Relaxed structures from a DFT study of the asymmetric 56° grain boundary (-1 1 -10)/(1 0 1) in C11b MoSi2

They can include metastable forms and reference structures, such as a clean host or a free molecule. Learned potentials proposed many of the starting structures, and made any amorphous part.

A form of the boundary (86 Mo and 172 Si atoms), relaxed in r2SCAN:
258
Lattice="9.0533 0 -0.0041 4.5134 11.9654 -0.0029 2.7681 -2.9621 32.5726" pbc="T T T"
Si 1.139 2.364 0.119
Si 5.659 2.353 0.106
Mo 3.379 7.041 0.366
Mo 7.918 7.049 0.376
Si 10.168 11.747 0.626
Si 5.645 11.753 0.639
Si 7.923 4.497 0.843
Si 3.392 4.493 0.859
Mo 5.647 9.188 1.109
Mo 10.159 9.173 1.103
Si 3.401 1.931 1.386
Si 7.925 1.916 1.351
Si 5.648 6.641 1.604
Si 10.175 6.626 1.606
Mo 12.432 11.314 1.814
Mo 7.907 11.325 1.857
Si 5.659 4.071 2.116
Si 10.193 4.051 2.125
Si 7.894 8.77 2.34
Si 12.439 8.756 2.32
Mo 1.151 1.499 2.587
Mo 5.655 1.51 2.571
Si 3.382 6.166 2.857
Si 7.908 6.206 2.868
Si 5.639 10.898 3.086
Si 10.155 10.896 3.07
Mo 7.938 3.639 3.308
Mo 3.396 3.646 3.376
Si 5.655 8.366 3.63
Si 10.154 8.373 3.574
Si 7.94 1.017 3.73
Si 3.406 1.068 3.836
Mo 5.629 5.796 4.082
Mo 10.185 5.738 4.175
Si 12.405 10.461 4.295
Si 7.868 10.471 4.361
Si 5.672 3.246 4.555
Si 10.22 3.192 4.603
Mo 12.439 7.906 4.717
Mo 7.886 7.905 4.85
Si 5.694 0.637 5.042
Si 1.163 0.6 5.097
Si 7.849 5.305 5.209
Si 3.461 5.46 5.425
Mo 10.131 10.077 5.503
Si 7.978 2.602 5.617
Mo 5.618 10.101 5.562
Si 3.459 2.749 5.84
Si 10.202 7.528 5.885
Mo 7.91 0.197 6.119
Si 5.541 7.682 6.21
Mo 3.496 0.198 6.296
Si 5.666 4.951 6.717
Si 12.243 9.394 6.659
Si 10.042 4.77 6.811
Si 7.765 9.646 6.843
Mo 5.809 2.367 6.949
Mo 10.143 2.233 6.995
Si 7.652 6.709 7.112
Si 5.966 -0.07 7.599
Si 7.967 3.562 7.751
Si 3.505 6.463 7.752
Si 13.427 10.806 8.006
Si 3.377 1.889 8.124
Si 9.986 7.81 8.118
Mo 2.003 -0.307 8.811
Mo 5.803 6.905 8.762
Mo 9.25 10.114 8.832
Mo 8.046 1.156 8.918
Mo 11.511 4.156 8.892
Mo 8.774 5.633 9.008
Mo 12.146 8.638 9.06
Si 5.497 2.492 9.368
Si 10.343 1.958 9.726
Si 8.037 7.95 9.732
Si 5.453 9.31 9.679
Si 4.626 4.994 9.821
Si 11.498 10.937 9.793
Si 11.01 6.466 9.895
Si 4.192 0.378 9.954
Si 7.779 3.502 10.102
Si 9.309 -0.188 10.815
Si 6.974 5.792 10.779
Si 4.208 7.303 10.85
Si 10.39 8.803 10.842
Si 7.554 10.279 10.75
Si 3.502 2.847 10.877
Si 9.938 4.307 10.863
Si 6.59 1.188 11.004
Mo 2.5 0.664 11.837
Mo 5.876 3.615 11.777
Mo 6.455 8.125 11.818
Mo 5.334 -0.848 11.855
Mo 8.745 2.139 11.89
Mo 12.127 5.136 11.869
Mo 9.276 6.641 11.868
Mo 12.697 9.638 11.863
Si 4.751 1.493 12.842
Si 8.157 4.505 12.845
Si 5.324 5.988 12.821
Si 11.532 7.49 12.829
Si 8.7 8.97 12.808
Si 5.886 10.46 12.798
Si 7.627 -0.039 12.876
Si 10.98 2.993 12.871
Si 3.633 -0.619 13.804
Si 9.888 0.865 13.831
Si 7.044 2.367 13.821
Si 4.196 3.874 13.822
Si 10.415 5.382 13.812
Si 7.591 6.868 13.795
Si 13.816 8.358 13.792
Si 10.991 9.841 13.801
Mo 8.739 -1.271 14.821
Mo 5.901 0.226 14.803
Mo 3.075 1.721 14.809
Mo 9.296 3.22 14.822
Mo 6.454 4.703 14.781
Mo 12.682 6.209 14.807
Mo 9.846 7.711 14.814
Mo 7.017 9.201 14.795
Si 1.935 -0.427 15.801
Si 8.161 1.066 15.81
Si 5.329 2.561 15.804
Si 11.549 4.063 15.807
Si 8.716 5.558 15.796
Si 5.883 7.053 15.786
Si 12.108 8.549 15.795
Si 9.277 10.044 15.794
Si 7.043 -1.043 16.779
Si 4.212 0.452 16.778
Si 10.437 1.948 16.788
Si 7.604 3.443 16.777
Si 4.771 4.938 16.767
Si 10.991 6.44 16.77
Si 8.159 7.935 16.764
Si 14.385 9.429 16.772
Mo 9.303 -0.2 17.779
Mo 6.474 1.291 17.76
Mo 3.638 2.792 17.766
Mo 9.866 4.298 17.793
Mo 7.024 5.781 17.752
Mo 13.245 7.28 17.764
Mo 10.419 8.775 17.77
Mo 7.581 10.272 17.753
Si 6.432 8.136 18.743
Si 5.33 -0.84 18.772
Si 2.504 0.643 18.782
Si 8.729 2.133 18.779
Si 5.905 3.619 18.761
Si 12.124 5.127 18.752
Si 9.276 6.634 18.752
Si 12.687 9.62 18.77
Si 4.788 1.511 19.745
Si 8.163 4.496 19.729
Si 5.34 6.008 19.703
Si 11.569 7.508 19.732
Si 8.693 9.04 19.697
Si 10.434 -1.459 19.776
Si 7.62 0.031 19.766
Si 10.996 3.013 19.752
Mo 3.623 -0.637 20.711
Mo 7.044 2.36 20.705
Mo 4.193 3.865 20.705
Mo 7.575 6.862 20.684
Mo 13.82 8.337 20.737
Mo 10.986 9.849 20.718
Mo 9.865 0.876 20.755
Mo 10.444 5.386 20.797
Si 9.73 7.813 21.57
Si 5.93 0.199 21.731
Si 12.113 1.698 21.724
Si 6.382 4.694 21.71
Si 12.818 6.154 21.696
Si 8.766 -1.278 21.823
Si 9.346 3.209 21.795
Si 7.011 9.189 21.759
Si 8.541 5.499 22.472
Si 12.128 8.623 22.62
Si 5.31 2.536 22.678
Si 4.822 -1.936 22.78
Si 8.283 1.051 22.842
Si 11.694 4.007 22.752
Si 5.977 7.043 22.847
Si 10.867 -0.309 22.895
Si 10.823 6.509 23.206
Mo 4.174 0.363 23.513
Mo 7.546 3.368 23.566
Mo 7.07 -1.113 23.742
Mo 4.809 4.845 23.681
Mo 8.274 7.845 23.655
Mo 10.517 2.096 23.811
Mo 14.317 9.308 23.762
Si 12.943 7.112 24.45
Si 6.334 1.191 24.455
Si 2.893 -1.805 24.567
Si 12.815 2.538 24.822
Si 8.354 5.439 24.822
Si 10.354 9.071 24.975
Si 8.668 2.292 25.462
Mo 10.511 6.634 25.624
Mo 6.177 6.768 25.578
Si 8.555 -0.645 25.73
Si 6.278 4.231 25.762
Si 4.077 -0.393 25.915
Si 10.654 4.05 25.856
Mo 12.824 8.803 26.278
Si 10.779 1.319 26.364
Mo 8.41 8.804 26.455
Si 6.119 1.473 26.688
Si 12.861 6.252 26.733
Mo 10.702 -1.1 27.011
Si 8.342 6.399 26.956
Mo 6.189 -1.076 27.071
Si 12.859 3.541 27.149
Si 8.471 3.696 27.364
Si 10.626 8.364 27.531
Si 15.157 8.401 27.476
Mo 8.434 1.097 27.724
Mo 3.881 1.095 27.856
Si 6.1 5.809 27.971
Si 10.648 5.755 28.019
Si 8.452 -1.47 28.212
Si 3.915 -1.46 28.278
Mo 6.135 3.263 28.399
Mo 10.691 3.206 28.492
Si 12.914 7.933 28.738
Si 8.38 7.984 28.843
Si 10.665 0.635 28.943
Si 6.166 0.629 28.999
Mo 12.924 5.355 29.198
Mo 8.382 5.362 29.265
Si 6.165 -1.895 29.503
Si 10.681 -1.897 29.487
Si 8.412 2.795 29.706
Si 12.938 2.835 29.717
Mo 10.665 7.491 30.003
Mo 15.169 7.503 29.987
Si 8.426 0.231 30.233
Si 3.881 0.245 30.253
Si 6.127 4.95 30.448
Si 10.661 4.93 30.457
Mo 8.413 -2.324 30.717
Mo 3.888 -2.313 30.76
Si 6.146 2.375 30.967
Si 10.672 2.36 30.97
Si 8.395 7.085 31.222
Si 12.919 7.07 31.188
Mo 6.161 -0.172 31.47
Mo 10.673 -0.186 31.464
Si 8.397 4.504 31.731
Si 12.928 4.509 31.714
Si 10.675 -2.752 31.935
Si 6.152 -2.746 31.948
Mo 8.402 1.952 32.197
Mo 12.941 1.96 32.207
Si 10.661 6.648 32.467
Si 15.181 6.637 32.455

A form of the boundary (86 Mo and 172 Si atoms), relaxed in r2SCAN:
258
Lattice="9.0533 0 0.0045 4.5134 11.9654 -0.0082 0.3743 2.907 32.5948" pbc="T T T"
Si 1.136 2.353 0.11
Si 5.662 2.355 0.117
Mo 7.903 7.045 0.364
Mo 3.392 7.053 0.379
Si 5.644 11.753 0.634
Si 10.169 11.75 0.632
Si 3.398 4.494 0.852
Si 7.918 4.488 0.851
Mo 5.636 9.178 1.114
Mo 10.171 9.19 1.104
Si 3.399 1.919 1.372
Si 7.928 1.917 1.37
Si 5.645 6.621 1.607
Si 10.176 6.635 1.597
Mo 7.902 11.319 1.83
Mo 12.435 11.322 1.855
Si 5.662 4.042 2.126
Si 10.19 4.062 2.109
Si 3.369 8.771 2.334
Si 7.911 8.762 2.318
Mo 1.127 1.514 2.585
Mo 5.677 1.487 2.578
Si 7.901 6.17 2.835
Si 3.394 6.199 2.86
Si 5.628 10.906 3.077
Si 10.162 10.902 3.08
Mo 3.419 3.644 3.339
Mo 7.916 3.624 3.335
Si 5.642 8.365 3.575
Si 10.168 8.369 3.606
Si 3.412 1.082 3.791
Si 7.937 1.06 3.822
Mo 10.168 5.811 3.998
Mo 5.651 5.728 4.187
Si 7.878 10.476 4.294
Si 12.38 10.488 4.365
Si 5.67 3.17 4.604
Si 1.159 3.287 4.58
Mo 3.363 7.919 4.849
Mo 7.917 7.878 4.776
Si 5.671 0.592 5.083
Si 1.176 0.655 5.064
Si 3.273 5.343 5.263
Si 8.024 5.347 5.271
Mo 5.592 10.078 5.51
Mo 10.131 10.087 5.539
Si 3.455 2.725 5.841
Si 7.968 2.686 5.771
Si 5.653 7.52 5.887
Si 10.163 7.628 6.113
Mo 7.897 12.168 6.15
Mo 12.543 12.176 6.324
Si 7.679 9.47 6.658
Si 5.448 4.674 6.801
Si 12.253 9.714 6.848
Mo 5.667 2.173 7.002
Mo 1.21 2.402 6.994
Si 8.1 7.025 7.295
Si 3.19 7.186 7.263
Si 2.33 4.703 7.399
Si 8.849 4.62 7.514
Si 5.914 11.915 7.626
Si 8.935 10.752 8.022
Si 5.507 7.778 8.142
Si 7.96 1.951 8.191
Mo 10.264 6.823 8.723
Si 4.11 3.329 8.768
Mo 4.698 10.075 8.843
Mo 11.049 11.604 8.831
Mo 3.509 0.998 8.892
Mo 4.203 5.7 8.937
Mo 6.844 4.055 9.021
Mo 7.608 8.61 9.082
Si 1.242 2.477 9.42
Si 5.831 1.829 9.826
Si 3.492 7.922 9.836
Si 9.941 9.273 9.755
Si 6.933 10.878 9.828
Si 6.48 6.393 9.894
Si 9.126 4.91 9.972
Si 13.235 12.329 9.974
Si 2.476 5.634 10.772
Si 12.063 10.245 10.773
Si 9.249 11.707 10.846
Si 8.025 2.757 10.894
Si 5.23 4.272 10.933
Si 8.702 7.229 10.853
Si 5.84 8.739 10.873
Si 2.055 1.133 11.067
Mo 1.262 3.553 11.837
Mo 10.947 8.054 11.82
Mo 4.184 2.056 11.906
Mo 7.533 5.078 11.9
Mo 4.705 6.593 11.865
Mo 8.143 9.563 11.884
Mo 5.289 11.055 11.874
Mo 11.512 12.551 11.858
Si 3.54 4.406 12.787
Si 9.801 5.927 12.84
Si 6.969 7.42 12.849
Si 4.131 8.914 12.837
Si 10.383 10.39 12.824
Si 9.236 1.431 12.86
Si 6.41 2.93 12.877
Si 7.586 11.857 12.904
Si 2.471 2.3 13.825
Si 8.688 3.794 13.808
Si 5.823 5.314 13.824
Si 3.028 6.787 13.803
Si 9.248 8.29 13.819
Si 6.428 9.773 13.826
Si 12.637 11.281 13.832
Si 9.809 12.776 13.813
Mo 7.551 1.652 14.826
Mo 4.711 3.154 14.82
Mo 1.884 4.641 14.801
Mo 8.112 6.143 14.822
Mo 5.274 7.642 14.822
Mo 11.506 9.131 14.813
Mo 8.687 10.621 14.838
Mo 5.842 12.119 14.824
Si 0.75 2.497 15.806
Si 6.968 3.999 15.807
Si 4.132 5.492 15.8
Si 10.367 6.981 15.803
Si 7.543 8.473 15.815
Si 4.71 9.974 15.817
Si 10.933 11.467 15.813
Si 8.105 12.964 15.82
Si 5.853 1.88 16.777
Si 3.024 3.377 16.784
Si 9.247 4.87 16.78
Si 6.414 6.371 16.782
Si 3.59 7.863 16.794
Si 9.825 9.352 16.797
Si 6.989 10.845 16.79
Si 13.207 12.347 16.791
Mo 8.115 2.725 17.773
Mo 5.271 4.223 17.759
Mo 2.451 5.713 17.784
Mo 8.683 7.202 17.775
Mo 5.846 8.701 17.775
Mo 12.074 10.203 17.796
Mo 9.246 11.69 17.777
Mo 6.406 13.192 17.771
Si 4.149 2.068 18.784
Si 1.32 3.563 18.765
Si 7.529 5.071 18.771
Si 4.71 6.554 18.778
Si 10.93 8.057 18.794
Si 8.134 9.53 18.773
Si 5.269 11.05 18.789
Si 11.486 12.544 18.772
Si 6.371 2.987 19.693
Si 6.988 7.424 19.748
Si 7.548 11.914 19.72
Si 4.721 13.413 19.737
Si 3.574 4.454 19.773
Si 9.826 5.93 19.76
Si 4.156 8.917 19.757
Si 10.417 10.438 19.811
Mo 2.445 2.293 20.739
Mo 8.668 3.789 20.723
Mo 5.815 5.281 20.713
Mo 9.252 8.251 20.732
Mo 6.424 9.766 20.697
Mo 9.773 12.788 20.691
Mo 3.011 6.79 20.777
Mo 12.695 11.291 20.76
Si 11.902 13.711 21.53
Si 8.117 6.105 21.724
Si 5.255 7.615 21.744
Si 8.727 10.572 21.664
Si 5.932 12.087 21.703
Si 4.708 3.137 21.751
Si 1.894 4.599 21.825
Si 11.481 9.21 21.826
Si 0.722 2.515 22.623
Si 4.832 9.934 22.625
Si 7.478 8.451 22.703
Si 7.024 3.966 22.77
Si 4.016 5.572 22.842
Si 10.465 6.922 22.761
Si 8.127 13.015 22.771
Si 12.716 12.367 23.177
Mo 6.349 6.234 23.515
Mo 7.113 10.789 23.576
Mo 9.754 9.144 23.66
Mo 10.448 13.847 23.705
Mo 2.908 3.24 23.766
Mo 9.26 4.769 23.754
Si 9.847 11.515 23.829
Mo 3.693 8.021 23.874
Si 5.997 12.893 24.406
Si 8.45 7.066 24.455
Si 5.022 4.092 24.576
Si 8.043 2.929 24.971
Si 5.108 10.224 25.083
Si 11.627 10.141 25.198
Si 10.767 7.658 25.334
Si 5.857 7.819 25.302
Mo 12.747 12.442 25.603
Mo 8.291 12.671 25.595
Si 1.705 5.13 25.749
Si 8.51 10.171 25.796
Si 6.278 5.374 25.939
Mo 1.414 2.668 26.273
Mo 6.061 2.676 26.447
Si 3.795 7.216 26.485
Si 8.305 7.324 26.71
Si 10.502 12.119 26.756
Si 5.99 12.158 26.826
Mo 3.826 4.757 27.058
Mo 8.365 4.766 27.087
Si 5.934 9.497 27.326
Si 10.685 9.501 27.334
Si 12.781 14.189 27.534
Si 8.286 14.252 27.514
Mo 10.594 6.925 27.748
Mo 6.041 6.966 27.821
Si 3.745 11.557 28.013
Si 8.287 11.674 27.993
Si 1.577 4.356 28.232
Si 6.08 4.368 28.303
Mo 8.306 9.116 28.41
Mo 3.789 9.033 28.599
Si 6.02 13.784 28.775
Si 10.546 13.762 28.806
Si 3.79 6.475 28.991
Si 8.315 6.479 29.022
Mo 6.041 11.22 29.262
Mo 10.538 11.2 29.258
Si 3.795 3.942 29.517
Si 8.33 3.938 29.52
Si 10.564 8.645 29.737
Si 6.057 8.674 29.762
Mo 12.83 13.33 30.012
Mo 8.28 13.357 30.019
Si 6.046 6.082 30.279
Si 10.588 6.073 30.263
Si 3.767 10.782 30.489
Si 8.295 10.802 30.471
Mo 1.522 3.522 30.742
Mo 6.055 3.525 30.767
Si 3.781 8.209 31
Si 8.312 8.223 30.99
Si 6.029 12.927 31.227
Si 10.559 12.925 31.225
Mo 3.787 5.654 31.493
Mo 8.322 5.667 31.483
Si 10.56 10.35 31.745
Si 6.039 10.356 31.746
Si 3.788 3.094 31.965
Si 8.314 3.091 31.963
Mo 6.055 7.799 32.234
Mo 10.565 7.791 32.218
Si 8.295 12.489 32.481
Si 12.821 12.491 32.487

A form of the boundary (86 Mo and 172 Si atoms), relaxed in r2SCAN:
258
Lattice="9.0533 0 0.0059 4.5134 11.9654 -0.0012 0.3679 2.889 32.5965" pbc="T T T"
Si 1.136 2.353 0.11
Si 5.662 2.355 0.116
Mo 7.903 7.045 0.364
Mo 3.392 7.053 0.379
Si 5.643 11.753 0.634
Si 10.169 11.75 0.632
Si 3.398 4.494 0.853
Si 7.918 4.488 0.851
Mo 5.636 9.177 1.114
Mo 10.171 9.19 1.104
Si 3.399 1.919 1.372
Si 7.928 1.917 1.37
Si 5.645 6.621 1.607
Si 10.177 6.635 1.597
Mo 7.902 11.319 1.83
Mo 12.435 11.323 1.855
Si 5.662 4.042 2.126
Si 10.19 4.062 2.109
Si 3.369 8.772 2.334
Si 7.911 8.762 2.318
Mo 1.127 1.514 2.585
Mo 5.677 1.487 2.578
Si 7.901 6.17 2.835
Si 3.394 6.2 2.861
Si 5.628 10.906 3.077
Si 10.162 10.902 3.08
Mo 3.419 3.644 3.339
Mo 7.916 3.624 3.335
Si 5.642 8.365 3.575
Si 10.167 8.369 3.606
Si 3.412 1.082 3.791
Si 7.937 1.06 3.822
Mo 10.168 5.81 3.999
Mo 5.652 5.728 4.188
Si 7.878 10.476 4.294
Si 12.38 10.488 4.365
Si 5.67 3.17 4.604
Si 1.16 3.287 4.58
Mo 3.363 7.92 4.849
Mo 7.917 7.878 4.776
Si 5.671 0.593 5.083
Si 1.176 0.655 5.063
Si 3.274 5.343 5.264
Si 8.023 5.347 5.271
Mo 5.592 10.078 5.511
Mo 10.131 10.088 5.539
Si 3.455 2.726 5.841
Si 7.968 2.687 5.771
Si 5.652 7.52 5.887
Si 10.163 7.63 6.114
Mo 7.897 12.168 6.15
Mo 12.543 12.177 6.324
Si 7.678 9.469 6.659
Si 5.449 4.673 6.802
Si 12.253 9.716 6.846
Mo 5.666 2.172 7.001
Mo 1.21 2.402 6.994
Si 8.101 7.025 7.295
Si 3.191 7.19 7.266
Si 2.329 4.703 7.399
Si 8.848 4.62 7.514
Si 5.914 11.914 7.626
Si 8.934 10.752 8.022
Si 5.507 7.777 8.142
Si 7.961 1.952 8.191
Mo 10.264 6.824 8.724
Si 4.11 3.329 8.767
Mo 4.697 10.074 8.842
Mo 11.048 11.604 8.831
Mo 3.507 0.998 8.892
Mo 4.202 5.699 8.937
Mo 6.844 4.055 9.022
Mo 7.607 8.609 9.082
Si 1.243 2.479 9.42
Si 5.83 1.829 9.826
Si 3.491 7.921 9.837
Si 9.94 9.273 9.756
Si 6.932 10.878 9.827
Si 6.479 6.393 9.894
Si 9.125 4.909 9.973
Si 13.234 12.328 9.974
Si 2.475 5.633 10.771
Si 12.063 10.245 10.772
Si 9.248 11.707 10.847
Si 8.025 2.756 10.895
Si 5.229 4.272 10.934
Si 8.701 7.228 10.853
Si 5.84 8.738 10.873
Si 2.055 1.133 11.068
Mo 1.261 3.553 11.837
Mo 10.946 8.053 11.82
Mo 4.184 2.056 11.906
Mo 7.533 5.078 11.9
Mo 4.704 6.593 11.865
Mo 8.142 9.563 11.884
Mo 5.288 11.054 11.874
Mo 11.512 12.551 11.858
Si 3.54 4.405 12.787
Si 9.8 5.926 12.84
Si 6.968 7.42 12.85
Si 4.13 8.913 12.837
Si 10.382 10.389 12.824
Si 9.236 1.43 12.86
Si 6.409 2.929 12.878
Si 7.586 11.857 12.904
Si 2.47 2.3 13.825
Si 8.687 3.794 13.808
Si 5.822 5.314 13.824
Si 3.027 6.786 13.804
Si 9.247 8.29 13.819
Si 6.427 9.772 13.827
Si 12.637 11.281 13.832
Si 9.808 12.775 13.813
Mo 7.55 1.652 14.826
Mo 4.71 3.154 14.82
Mo 1.883 4.641 14.801
Mo 8.111 6.143 14.822
Mo 5.273 7.642 14.822
Mo 11.506 9.131 14.813
Mo 8.686 10.621 14.838
Mo 5.841 12.119 14.824
Si 0.749 2.497 15.806
Si 6.968 3.999 15.807
Si 4.132 5.492 15.8
Si 10.366 6.98 15.804
Si 7.542 8.472 15.815
Si 4.71 9.973 15.818
Si 10.932 11.467 15.813
Si 8.104 12.964 15.821
Si 5.852 1.879 16.777
Si 3.024 3.377 16.784
Si 9.246 4.87 16.78
Si 6.413 6.371 16.783
Si 3.589 7.863 16.794
Si 9.824 9.352 16.797
Si 6.988 10.844 16.79
Si 13.207 12.346 16.792
Mo 8.115 2.725 17.773
Mo 5.27 4.222 17.759
Mo 2.45 5.713 17.784
Mo 8.683 7.201 17.775
Mo 5.845 8.701 17.775
Mo 12.073 10.203 17.796
Mo 9.246 11.689 17.777
Mo 6.405 13.192 17.771
Si 4.148 2.068 18.784
Si 1.319 3.563 18.765
Si 7.528 5.071 18.771
Si 4.709 6.553 18.778
Si 10.929 8.057 18.793
Si 8.133 9.53 18.773
Si 5.268 11.049 18.789
Si 11.485 12.543 18.772
Si 6.37 2.986 19.693
Si 6.987 7.423 19.748
Si 7.547 11.914 19.72
Si 4.72 13.413 19.737
Si 3.573 4.454 19.773
Si 9.826 5.93 19.76
Si 4.156 8.917 19.757
Si 10.416 10.438 19.81
Mo 2.444 2.292 20.739
Mo 8.668 3.789 20.723
Mo 5.814 5.28 20.714
Mo 9.251 8.251 20.732
Mo 6.423 9.765 20.697
Mo 9.772 12.787 20.691
Mo 3.01 6.79 20.777
Mo 12.694 11.291 20.76
Si 11.901 13.71 21.529
Si 8.116 6.105 21.724
Si 5.255 7.615 21.744
Si 8.727 10.572 21.663
Si 5.931 12.087 21.703
Si 4.707 3.137 21.751
Si 1.893 4.598 21.825
Si 11.48 9.21 21.826
Si 0.721 2.515 22.623
Si 4.831 9.934 22.624
Si 7.477 8.45 22.703
Si 7.024 3.965 22.77
Si 4.015 5.57 22.841
Si 10.464 6.922 22.76
Si 8.125 13.014 22.771
Si 12.713 12.365 23.178
Mo 6.349 6.234 23.515
Mo 7.112 10.788 23.575
Mo 9.754 9.144 23.661
Mo 10.448 13.846 23.705
Mo 2.907 3.24 23.766
Mo 9.259 4.769 23.755
Si 9.846 11.514 23.83
Mo 3.692 8.02 23.874
Si 5.995 12.891 24.406
Si 8.449 7.067 24.455
Si 5.022 4.091 24.576
Si 8.042 2.929 24.972
Si 5.108 10.223 25.083
Si 11.626 10.14 25.198
Si 10.765 7.653 25.332
Si 5.855 7.818 25.302
Mo 12.746 12.441 25.603
Mo 8.289 12.671 25.596
Si 1.703 5.127 25.752
Si 8.507 10.17 25.796
Si 6.277 5.374 25.939
Mo 1.412 2.666 26.273
Mo 6.059 2.675 26.447
Si 3.793 7.213 26.483
Si 8.304 7.323 26.71
Si 10.501 12.117 26.756
Si 5.988 12.156 26.826
Mo 3.825 4.755 27.058
Mo 8.364 4.765 27.087
Si 5.933 9.497 27.326
Si 10.682 9.5 27.334
Si 12.779 14.188 27.534
Si 8.285 14.25 27.514
Mo 10.593 6.923 27.748
Mo 6.039 6.965 27.821
Si 3.743 11.556 28.012
Si 8.286 11.674 27.993
Si 1.576 4.355 28.232
Si 6.078 4.367 28.303
Mo 8.304 9.115 28.41
Mo 3.788 9.033 28.598
Si 6.018 13.783 28.775
Si 10.544 13.761 28.807
Si 3.788 6.474 28.991
Si 8.314 6.478 29.022
Mo 6.04 11.219 29.262
Mo 10.537 11.199 29.258
Si 3.794 3.941 29.517
Si 8.328 3.937 29.52
Si 10.562 8.644 29.737
Si 6.055 8.673 29.762
Mo 12.828 13.329 30.013
Mo 8.279 13.356 30.02
Si 6.044 6.081 30.279
Si 10.586 6.072 30.263
Si 3.766 10.781 30.489
Si 8.294 10.802 30.471
Mo 1.521 3.521 30.742
Mo 6.054 3.524 30.768
Si 3.779 8.208 31
Si 8.311 8.222 30.991
Si 6.027 12.926 31.227
Si 10.557 12.925 31.225
Mo 3.785 5.653 31.493
Mo 8.32 5.666 31.483
Si 10.558 10.349 31.745
Si 6.038 10.355 31.746
Si 3.786 3.093 31.966
Si 8.312 3.09 31.963
Mo 6.053 7.798 32.234
Mo 10.564 7.79 32.218
Si 8.294 12.488 32.481
Si 12.819 12.49 32.488
